Relaxed structures from a DFT study of the aqueous equilibrium C5H9NO2 ⇌ C5H8NO2⁻ + H⁺; ligand, in any protonation state: L-prolinate

They can include metastable forms and fragments. Learned potentials proposed many of the starting structures.

A dissolved species (5 C, 9 H, 1 N and 2 O atoms, singlet), relaxed in B3LYP-D4 in a continuum of water:
17
pbc="F F F"
O 0.725 -2.492 -0.176
C 0.177 -1.781 -1.06
O 0.213 -1.957 -2.3
C -0.643 -0.561 -0.568
C -0.081 0.8 -1.016
C 0.86 1.202 0.126
C 0.09 0.767 1.368
N -0.571 -0.52 0.942
H -1.688 -0.707 -0.869
H 0.419 0.725 -1.99
H -0.903 1.527 -1.107
H 1.814 0.655 0.055
H 1.081 2.278 0.145
H -0.709 1.477 1.618
H 0.704 0.575 2.257
H 0.005 -1.348 1.195
H -1.493 -0.639 1.378

A dissolved species (5 C, 9 H, 1 N and 2 O atoms, singlet), relaxed in B3LYP-D4 in a continuum of water:
17
pbc="F F F"
O -1.079 0.837 -2.408
C -0.981 1.465 -1.321
O -1.054 2.707 -1.157
C -0.73 0.633 -0.049
C 0.639 0.881 0.616
C 1.047 -0.497 1.15
C 0.582 -1.44 0.047
N -0.73 -0.84 -0.393
H -1.552 0.805 0.659
H 0.566 1.646 1.399
H 1.366 1.225 -0.136
H 2.127 -0.586 1.33
H 0.519 -0.722 2.091
H 1.256 -1.413 -0.819
H 0.417 -2.48 0.354
H -0.871 -0.904 -1.418
H -1.52 -1.316 0.057

A dissolved species with 12 outer waters (5 C, 33 H, 1 N and 14 O atoms, singlet), relaxed in B3LYP-D4 in a continuum of water:
53
pbc="F F F"
O 2.271 -0.026 -0.148
C 1.377 0.432 -0.908
O 1.215 0.122 -2.117
C 0.363 1.435 -0.337
C 0.272 2.776 -1.097
C 1.082 3.753 -0.236
C 0.743 3.308 1.181
N 0.72 1.81 1.076
H -0.605 0.918 -0.318
H 0.647 2.683 -2.124
H -0.78 3.095 -1.146
H 2.162 3.635 -0.423
H 0.815 4.805 -0.411
H -0.265 3.631 1.473
H 1.461 3.605 1.954
H 1.651 1.419 1.274
H 0.052 1.374 1.762
O -1.112 0.583 2.764
H -1.807 0.324 2.113
H -0.618 -0.255 2.959
O -0.686 -2.051 0.446
H -0.983 -2.886 0.02
H -1.491 -1.495 0.528
O -3.084 1.006 -1.526
H -2.779 1.923 -1.45
H -2.435 0.569 -2.141
O 0.303 -1.752 2.978
H -0.002 -1.988 2.068
H 1.228 -1.437 2.857
O -0.946 -2.98 -3.253
H 0.042 -2.861 -3.171
H -1.087 -3.423 -4.103
O 2.87 -0.758 2.485
H 2.695 -0.442 1.573
H 3.04 0.045 2.999
O -1.3 -0.169 -3.188
H -1.32 -1.149 -3.243
H -0.408 0.025 -2.812
O 1.675 -2.448 -2.93
H 1.582 -1.489 -2.708
H 2.047 -2.811 -2.096
O 2.683 -2.804 -0.341
H 2.616 -1.824 -0.278
H 3.63 -2.992 -0.273
O -1.089 2.819 4.377
H -1.116 2.016 3.808
H -0.592 3.467 3.856
O -1.46 -4.339 -0.934
H -1.356 -3.922 -1.824
H -2.407 -4.525 -0.849
O -2.839 -0.303 0.815
H -2.965 0.208 -0.03
H -3.711 -0.653 1.05

A dissolved species with 12 outer waters (5 C, 33 H, 1 N and 14 O atoms, singlet), relaxed in B3LYP-D4 in a continuum of water:
53
pbc="F F F"
O 0.29 0.496 0.139
C -0.394 1.442 -0.337
O -0.77 1.555 -1.53
C -0.83 2.559 0.627
C -0.302 3.957 0.249
C 0.995 4.087 1.056
C 0.625 3.444 2.388
N -0.262 2.292 1.997
H -1.926 2.53 0.687
H -0.158 4.053 -0.835
H -1.028 4.72 0.568
H 1.811 3.524 0.574
H 1.322 5.127 1.183
H 0.026 4.122 3.01
H 1.47 3.063 2.973
H 0.282 1.418 1.918
H -1.02 2.126 2.706
O 1.546 -2.984 1.523
H 1.801 -2.485 0.708
H 1.433 -3.901 1.23
O -0.108 -1.486 -4.287
H 0.355 -2.161 -3.741
H 0.367 -0.64 -4.098
O -0.803 -1.544 1.678
H -0.465 -0.745 1.217
H -0.014 -2.139 1.716
O 1.996 -1.453 -0.73
H 1.289 -0.788 -0.549
H 1.634 -2.078 -1.404
O -2.089 -0.735 -2.49
H -1.644 0.071 -2.147
H -1.455 -1.075 -3.167
O -2.306 1.796 3.81
H -2.15 2.2 4.677
H -2.218 0.818 3.957
O 1.095 -3.296 -2.558
H 0.409 -3.866 -2.117
H 1.781 -3.902 -2.877
O -0.887 -4.665 -1.344
H -1.43 -3.916 -0.973
H -0.606 -5.182 -0.574
O 1.036 0.932 -3.581
H 1.906 0.741 -3.161
H 0.432 1.145 -2.834
O 3.447 0.201 -2.377
H 3.856 0.9 -1.843
H 3.022 -0.407 -1.722
O -2.026 -0.904 4.02
H -1.539 -1.163 3.195
H -1.445 -1.167 4.75
O -2.316 -2.559 -0.442
H -2.226 -1.886 -1.162
H -1.811 -2.193 0.321

A dissolved species with 12 outer waters (5 C, 33 H, 1 N and 14 O atoms, singlet), relaxed in B3LYP-D4 in a continuum of water:
53
pbc="F F F"
O 1.855 0.45 0.063
C 1.184 1.069 -0.803
O 1.26 0.909 -2.051
C 0.168 2.12 -0.343
C 0.601 3.584 -0.624
C 0.948 4.159 0.757
C -0.03 3.448 1.683
N -0.041 2.051 1.143
H -0.788 1.886 -0.829
H 1.441 3.63 -1.33
H -0.244 4.131 -1.066
H 1.982 3.903 1.039
H 0.84 5.251 0.805
H -1.049 3.847 1.586
H 0.256 3.425 2.742
H 0.742 1.51 1.538
H -0.926 1.525 1.358
O -3.102 -2.572 3.129
H -2.756 -2.97 3.941
H -2.308 -2.411 2.56
O 1.473 -1.156 2.394
H 1.644 -0.543 1.652
H 2.031 -1.943 2.193
O -2.305 0.49 1.27
H -2.98 0.454 1.988
H -1.843 -0.387 1.333
O -0.347 -2.626 -1.028
H -0.634 -1.907 -1.637
H 0.63 -2.515 -0.971
O 0.296 -1.878 -4.869
H 1.153 -1.602 -4.463
H 0.281 -1.454 -5.74
O -3.225 0.526 -1.388
H -2.912 0.508 -0.457
H -2.498 0.128 -1.909
O -4.127 -0.024 3.3
H -3.898 0.372 4.155
H -3.791 -0.954 3.349
O -1.018 -1.888 1.501
H -0.136 -1.659 1.888
H -0.82 -2.199 0.579
O 2.401 -2.106 -0.827
H 2.289 -1.181 -0.499
H 2.638 -1.986 -1.77
O 2.941 -3.377 1.53
H 2.893 -3.033 0.607
H 3.883 -3.366 1.755
O 2.505 -1.067 -3.423
H 3.307 -0.743 -3.859
H 2.138 -0.293 -2.919
O -1.015 -0.564 -2.809
H -0.278 0.048 -2.597
H -0.709 -1.022 -3.627

A dissolved species (5 C, 8 H, 1 N and 2 O atoms, charge -1, singlet), relaxed in B3LYP-D4 in a continuum of water:
16
pbc="F F F"
O -1.855 1.908 0.163
C -1.578 1.015 1.01
O -1.841 1.081 2.245
C -0.839 -0.252 0.534
C 0.676 -0.209 0.923
C 1.391 0.059 -0.407
C 0.482 -0.667 -1.406
N -0.892 -0.424 -0.931
H -1.32 -1.102 1.046
H 0.89 0.546 1.694
H 0.98 -1.188 1.326
H 1.403 1.14 -0.631
H 2.431 -0.303 -0.418
H 0.593 -0.32 -2.445
H 0.699 -1.751 -1.391
H -1.219 0.465 -1.314

A dissolved species (5 C, 8 H, 1 N and 2 O atoms, charge -1, singlet), relaxed in B3LYP-D4 in a continuum of water:
16
pbc="F F F"
O 0.507 2.528 -1.121
C 0.964 1.977 -0.082
O 2.034 2.31 0.505
C 0.196 0.792 0.528
C 0.932 -0.55 0.287
C -0.218 -1.559 0.222
C -1.294 -0.775 -0.533
N -1.162 0.605 -0.02
H 0.145 0.981 1.615
H 1.458 -0.522 -0.683
H 1.673 -0.769 1.069
H -0.568 -1.805 1.239
H 0.053 -2.499 -0.281
H -1.1 -0.827 -1.621
H -2.308 -1.173 -0.359
H -1.31 1.284 -0.765

A dissolved species with 12 outer waters (5 C, 32 H, 1 N and 14 O atoms, charge -1, singlet), relaxed in B3LYP-D4 in a continuum of water:
52
pbc="F F F"
O 0.666 -0.011 -1.044
C 1.303 -0.167 0.038
O 2.082 0.702 0.523
C 1.136 -1.459 0.824
C 2.461 -2.273 0.962
C 2.012 -3.752 0.87
C 0.472 -3.685 0.848
N 0.136 -2.377 0.262
H 0.796 -1.169 1.832
H 3.159 -2.018 0.15
H 2.96 -2.04 1.913
H 2.385 -4.361 1.707
H 2.381 -4.208 -0.062
H -0.001 -4.494 0.275
H 0.07 -3.714 1.875
H 0.264 -2.42 -0.752
O -2.045 0.84 2.134
H -1.29 0.747 2.76
H -1.692 1.306 1.341
O 2.417 3.244 -0.55
H 1.614 3.736 -0.265
H 2.299 2.341 -0.169
O -0.05 0.47 4.042
H -0.106 -0.452 4.335
H 0.888 0.584 3.744
O -2.407 -1.587 0.844
H -1.465 -1.879 0.617
H -2.296 -0.747 1.35
O -3.444 -0.932 -1.523
H -4.225 -1.479 -1.692
H -3.111 -1.192 -0.613
O 1.369 1.94 -2.847
H 1.152 1.2 -2.23
H 1.751 2.602 -2.232
O -1.186 2.015 -0.225
H -1.941 1.984 -0.868
H -0.532 1.383 -0.587
O -1.148 1.447 -4.032
H -1.107 0.499 -3.76
H -0.316 1.818 -3.667
O -0.013 4.434 0.182
H -0.313 5.046 -0.507
H -0.499 3.588 0.002
O -3.147 1.777 -2.103
H -3.357 0.833 -1.922
H -2.501 1.743 -2.848
O 2.528 0.789 3.172
H 2.853 1.684 3.351
H 2.418 0.745 2.184
O -1.035 -1.115 -2.929
H -1.918 -1.133 -2.496
H -0.424 -0.835 -2.212

A dissolved species with 12 outer waters (5 C, 32 H, 1 N and 14 O atoms, charge -1, singlet), relaxed in B3LYP-D4 in a continuum of water:
52
pbc="F F F"
O -0.212 -0.488 -0.94
C 0.234 -0.687 0.233
O 1.168 -0.031 0.764
C -0.386 -1.806 1.063
C 0.529 -3.052 1.125
C -0.479 -4.188 1.324
C -1.64 -3.767 0.419
N -1.684 -2.287 0.539
H -0.522 -1.407 2.082
H 1.057 -3.18 0.166
H 1.279 -2.976 1.924
H -0.809 -4.222 2.376
H -0.078 -5.177 1.059
H -1.442 -4.065 -0.624
H -2.601 -4.21 0.723
H -1.854 -1.858 -0.371
O 1.345 4.151 -0.366
H 0.612 3.879 -0.967
H 0.956 4.171 0.54
O -0.519 3.183 -2.207
H -1.21 2.674 -1.729
H 0.096 2.479 -2.516
O -2.238 1.397 -0.853
H -3.015 1.13 -1.368
H -1.593 0.659 -0.954
O 1.824 -1.084 -4.363
H 1.668 -0.267 -3.825
H 1.551 -0.848 -5.263
O -0.054 1.527 2.799
H 0.462 0.981 2.169
H -0.996 1.397 2.515
O 5.213 1.87 0.698
H 4.312 1.855 0.287
H 5.067 2.2 1.596
O 2.753 1.801 -0.502
H 2.286 2.671 -0.411
H 2.167 1.149 -0.041
O -2.636 1.255 1.929
H -2.549 1.328 0.953
H -2.977 0.34 2.082
O 0.334 4.149 2.209
H 0.225 3.191 2.455
H 0.996 4.494 2.827
O -3.471 -1.348 2.29
H -4.364 -1.503 1.946
H -2.84 -1.751 1.591
O 1.215 1.004 -2.7
H 1.94 1.33 -2.122
H 0.677 0.46 -2.066
O -0.115 -2.533 -2.88
H 0.548 -2.105 -3.463
H -0.228 -1.888 -2.151

A dissolved species with 12 outer waters (5 C, 32 H, 1 N and 14 O atoms, charge -1, singlet), relaxed in B3LYP-D4 in a continuum of water:
52
pbc="F F F"
O -0.67 -0.309 -1.066
C 0.086 -0.439 -0.065
O 1.173 0.196 0.091
C -0.286 -1.435 1.024
C 0.604 -2.699 0.991
C -0.31 -3.746 1.635
C -1.685 -3.398 1.056
N -1.68 -1.918 0.935
H -0.135 -0.921 1.987
H 0.828 -2.977 -0.051
H 1.554 -2.55 1.522
H -0.315 -3.62 2.73
H -0.011 -4.781 1.412
H -1.814 -3.865 0.065
H -2.514 -3.734 1.699
H -2.076 -1.63 0.041
O -0.028 0.867 -3.484
H 0.448 1.72 -3.367
H -0.231 0.551 -2.572
O 3.238 -0.701 -1.525
H 3.851 0.035 -1.677
H 2.535 -0.328 -0.945
O 2.298 3.672 1.87
H 2.072 2.783 2.253
H 3.265 3.692 1.825
O -0.447 -2.669 -2.718
H 0.35 -2.286 -3.15
H -0.706 -1.966 -2.092
O 0.961 2.883 -0.421
H 1.502 3.267 0.31
H 1.07 1.907 -0.318
O 1.493 1.2 2.69
H 0.531 1.34 2.879
H 1.488 0.76 1.811
O -3.04 1.075 -0.763
H -2.251 0.508 -0.919
H -3.312 1.371 -1.645
O -1.193 1.692 3.044
H -1.377 2.178 2.204
H -1.776 0.895 3.01
O 1.728 -1.246 -3.827
H 2.319 -1.101 -3.054
H 1.147 -0.447 -3.821
O 1.311 3.293 -3.071
H 1.274 3.223 -2.083
H 2.251 3.219 -3.294
O -2.816 -0.562 2.952
H -3.728 -0.336 2.717
H -2.465 -1.106 2.164
O -1.623 3.03 0.653
H -2.157 2.393 0.126
H -0.731 3.016 0.235
